Relaxed surfaces of Zn2SiO4 (R-3)

Miller indices refer to the conventional cell with roughly a = 13.9 Å, c = 9.3 Å. A slab's termination, or an adsorbate's site, needn't be the most stable one. Unless it was free, the lattice is the bulk crystal's, which may come from another functional.

A (21-31) slab (120 O, 30 Si and 60 Zn atoms), relaxed in r2SCAN+rVV10 with the first 82 atoms held:
210
Lattice="8.5999 0 0 0.6957 14.7201 0 0 0 34.1472" pbc="T T F"
O 0.596 12.593 13.064
O 3.651 13.561 13.249
O 3.438 3.955 13.315
O 6.639 7.987 13.294
Si 2.683 0.432 13.523
Si 6.082 6.472 13.5
Zn 7.643 3.716 13.821
O 6.755 0.357 13.866
O 4.351 10.5 13.911
Zn 5.049 12.325 13.889
O 1.789 5.949 14.042
O 7.274 5.579 14.179
O 1.259 0.627 14.305
Zn 3.127 7.322 14.342
Zn 9.074 14.104 14.298
O 3.86 1.072 14.447
O 4.835 6.44 14.549
O 7.705 10.875 14.48
Zn 7.22 9.033 14.822
Zn 3.819 2.952 14.924
Zn 8.807 6.266 15.139
Zn 5.406 0.185 15.241
O 7.791 2.778 15.514
O 8.766 8.147 15.615
O 5.616 13.063 15.583
Zn 0.899 1.896 15.721
O 2.767 8.592 15.757
Zn 4.248 9.834 15.765
O 5.352 3.639 15.884
O 2.237 3.269 16.021
Zn 4.983 5.502 16.241
O 5.871 8.861 16.197
Zn 8.273 11.613 16.174
O 8.971 13.439 16.152
Si 1.343 8.786 16.54
Si 6.544 2.746 16.563
O 0.588 5.263 16.748
O 5.987 1.231 16.768
O 1.071 10.377 16.814
O 4.126 11.345 16.999
Si 1.965 4.462 17.094
O 3.231 5.499 17.148
Si 5.392 12.382 17.054
O 6.285 6.467 17.333
O 0.674 0.893 17.379
O 6.768 11.581 17.399
Si 6.014 8.058 17.607
Si 0.813 14.098 17.584
Zn 2.374 11.342 17.906
O 6.986 3.405 17.995
Zn 7.684 5.231 17.973
O 1.486 7.983 17.951
O 5.119 13.574 18.127
O 2.004 13.205 18.263
Zn 5.761 0.228 18.426
Zn 3.109 7.01 18.382
O 4.589 8.252 18.39
O 7.19 8.697 18.532
O 1.74 3.781 18.565
O 8.166 14.065 18.633
Zn 1.255 1.939 18.906
Zn 7.149 10.578 19.008
Zn 3.537 13.892 19.224
Zn 8.736 7.811 19.325
O 2.521 10.404 19.599
O 2.801 1.052 19.7
O 8.251 5.969 19.667
O 5.402 1.497 19.842
Zn 6.883 2.74 19.85
Zn 4.23 9.522 19.806
O 8.683 11.264 19.969
O 5.568 10.895 20.105
O 3.005 6.344 20.237
O 8.505 1.767 20.281
Zn 2.308 4.519 20.259
Zn 8.313 13.128 20.326
Si 3.978 1.691 20.624
Si 1.274 10.371 20.648
O 3.919 12.888 20.833
O 3.706 3.283 20.899
O 0.717 8.857 20.853
O 6.761 4.25 21.083
O 2.85 7.973 7.239
O 1.486 1.302 7.322
O 8.742 12.626 7.517
O 8.317 3.298 7.623
O 5.464 8.391 7.606
Zn 1.227 14.181 7.584
Zn 3.279 1.594 7.732
O 4.663 2.795 7.773
Zn 2.712 6.3 7.784
Zn 7.086 9.179 7.936
O 8.59 8.113 8.047
O 2.917 13.108 8.061
Si 4.013 8.526 8.229
Zn 2.28 11.305 8.25
Si 0.427 2.075 8.358
Zn 7.455 4.672 8.428
O 3.024 4.714 8.562
O 6.813 10.963 8.65
O 8.119 0.778 8.739
O 3.674 10.076 8.66
Si 8.136 11.921 8.841
Si 4.465 3.936 8.868
O 5.682 5.045 8.927
O 3.453 0.394 9.263
O 8.807 5.804 9.306
O 0.769 10.931 9.311
Si 8.595 7.437 9.49
Si 3.477 13.66 9.498
O 3.971 7.519 9.594
O 1.16 2.662 9.747
Zn 5.135 10.889 9.674
Zn 1.581 4.536 9.925
O 7.781 12.984 10.03
Zn 5.589 6.601 10.166
O 7.143 7.725 10.225
O 4.611 12.693 10.159
Zn 8.996 14.442 10.342
O 4.307 3.322 10.379
O 1.117 8.047 10.511
O 2.202 13.678 10.528
Zn 3.95 1.465 10.78
Zn 1.163 9.943 10.908
Zn 2.777 7.285 11.132
Zn 6.186 13.375 11.061
O 5.148 9.905 11.384
O 5.47 0.538 11.537
O 2.315 5.422 11.483
Zn 0.963 2.178 11.667
Zn 6.841 8.995 11.654
O 8.057 1.01 11.752
O 2.687 10.72 11.824
O 5.626 5.855 12.042
O 8.179 10.351 11.96
O 2.584 1.26 12.13
Zn 4.929 4.035 12.072
Zn 2.343 12.595 12.147
Si 6.614 1.192 12.483
Si 3.918 9.851 12.462
O 6.31 2.781 12.74
O 3.402 8.313 12.659
O 6.553 12.369 12.676
O 0.788 3.735 12.866
Si 2.066 4.76 12.964
Si 7.925 11.561 13.011
Si 8.031 5.283 21.136
Si 5.29 12.084 21.183
O 6.568 13.109 21.281
O 1.046 14.063 21.407
O 0.804 4.475 21.472
O 3.954 8.531 21.488
Si 0.047 0.932 21.665
Si 3.438 6.993 21.685
O 4.077 0.864 22.017
Zn 5.013 4.249 22
O 1.731 10.989 22.105
Zn 2.427 12.809 22.075
O 7.778 6.493 22.187
O 4.669 6.124 22.323
O 7.204 1.113 22.395
Zn 0.515 7.849 22.493
Zn 6.394 14.666 22.48
O 1.191 1.586 22.61
O 5.041 11.422 22.665
O 2.209 6.939 22.763
Zn 4.579 9.558 23.016
Zn 1.17 3.469 23.087
Zn 6.194 6.901 23.239
Zn 2.711 0.659 23.367
O 5.155 3.165 23.62
O 6.24 8.797 23.637
Zn 6.96 2.402 23.806
O 3.05 13.522 23.768
O 8.814 9.119 23.923
O 2.746 4.151 23.989
Zn 1.768 10.243 23.981
O 8.176 3.86 24.118
Zn 5.776 12.308 24.222
O 6.196 14.182 24.4
Zn 2.222 5.955 24.473
Si 3.88 3.184 24.65
O 3.386 9.325 24.553
Si 7.361 9.407 24.657
O 6.588 5.913 24.836
O 7.149 11.04 24.842
O 3.208 1.73 24.884
O 1.674 11.799 25.221
Si 7.821 4.923 25.306
Si 2.892 12.908 25.28
O 7.142 1.346 25.408
O 0.544 5.881 25.497
O 3.683 6.768 25.487
O 4.332 12.13 25.586
Zn 8.501 12.172 25.72
Si 6.234 0.049 25.789
Zn 5.076 5.539 25.897
Si 3.343 8.318 25.918
O 4.44 3.736 26.086
O 7.366 8.731 26.1
Zn 8.87 7.665 26.211
Zn 3.382 0.53 26.415
Zn 4.645 10.543 26.363
O 2.694 14.049 26.374
O 1.893 8.453 26.541
O 7.64 13.546 26.524
Zn 6.13 2.662 26.564
O 7.215 4.218 26.631
O 5.175 0.822 26.825
O 4.506 8.871 26.908
